Relaxed surfaces of SnMg3Rh4 (Im-3m)

Miller indices refer to the conventional cell with roughly a = 6.2 Å. A slab's termination, or an adsorbate's site, needn't be the most stable one. Unless it was free, the lattice is the bulk crystal's, which may come from another functional.

A (110) slab (6 Mg, 8 Rh and 2 Sn atoms), relaxed in RPBE with the first 8 atoms held:
16
Lattice="5.4919 0 0 -1.8306 5.1778 0 0 0 21.0662" pbc="T T F"
Sn 1.831 2.589 5.847
Mg 0 0 5.872
Rh 2.746 0 6.011
Rh -0.915 2.589 6.011
Rh 0.915 1.294 8.162
Mg 3.661 1.294 8.162
Mg 0 3.883 8.162
Rh 2.746 3.883 8.162
Sn 0 0 10.371
Rh 2.746 0 10.428
Rh -0.915 2.589 10.428
Mg 1.831 2.589 10.379
Rh 0.899 1.272 12.518
Rh 2.762 3.906 12.518
Mg 3.628 1.318 12.724
Mg 0.033 3.86 12.724

A (110) slab with CO added as an adsorbate (1 C, 6 Mg, 1 O, 8 Rh and 2 Sn atoms), relaxed in RPBE with the first 8 atoms held:
18
Lattice="5.4919 0 0 -1.8306 5.1778 0 0 0 21.0662" pbc="T T F"
Sn 1.831 2.589 5.847
Mg 0 0 5.872
Rh 2.746 0 6.011
Rh -0.915 2.589 6.011
Rh 0.915 1.294 8.162
Mg 3.661 1.294 8.162
Mg 0 3.883 8.162
Rh 2.746 3.883 8.162
Sn 0.009 0.006 10.392
Mg 1.83 2.582 10.375
Rh 4.567 2.61 10.425
Rh 0.944 5.172 10.424
Rh 0.924 1.294 12.511
Mg 3.658 1.311 12.728
Mg 0.028 3.877 12.729
Rh 2.756 3.885 12.71
C 2.676 3.78 14.56
O 2.641 3.738 15.728

A (110) slab with CO added as an adsorbate (1 C, 6 Mg, 1 O, 8 Rh and 2 Sn atoms), relaxed in RPBE with the first 8 atoms held:
18
Lattice="5.4919 0 0 -1.8306 5.1778 0 0 0 21.0662" pbc="T T F"
Sn 1.831 2.589 5.847
Mg 0 0 5.872
Rh 2.746 0 6.011
Rh -0.915 2.589 6.011
Rh 0.915 1.294 8.162
Mg 3.661 1.294 8.162
Mg 0 3.883 8.162
Rh 2.746 3.883 8.162
Sn 5.49 0.002 10.35
Rh 2.745 0.003 10.444
Rh -0.916 2.591 10.445
Mg 1.83 2.592 10.388
Rh 0.81 1.15 12.636
Rh 2.848 4.036 12.637
Mg 3.524 1.395 12.761
Mg 0.133 3.792 12.761
C 5.488 0.009 14.094
O 5.487 0.011 15.286
